Relaxed surfaces of YGaS3 (Ama2)

Miller indices refer to the conventional cell with roughly a = 3.9 Å, b = 22.4 Å, c = 6.4 Å. A slab's termination, or an adsorbate's site, needn't be the most stable one. Unless it was free, the lattice is the bulk crystal's, which may come from another functional.

A (010) slab (4 Ga, 12 S and 4 Y atoms), relaxed in r2SCAN+rVV10:
20
Lattice="3.8609 0 0 0 6.3279 0 0 0 33.0679" pbc="T T F"
S 0.965 1.834 7.623
S 2.896 4.956 8.478
Ga 2.896 2.732 8.572
Y 0.965 6.32 9.688
S 2.896 1.7 10.675
S 0.965 4.864 12.019
Y 2.896 3.158 13.01
Ga 0.965 5.91 14.115
S 0.965 1.805 14.247
S 2.896 5.012 15.054
S 0.965 5.012 18.014
S 2.896 1.805 18.821
Ga 2.896 5.91 18.953
Y 0.965 3.158 20.058
S 2.896 4.864 21.049
S 0.965 1.7 22.392
Y 2.896 6.32 23.379
Ga 0.965 2.732 24.496
S 0.965 4.956 24.59
S 2.896 1.834 25.445
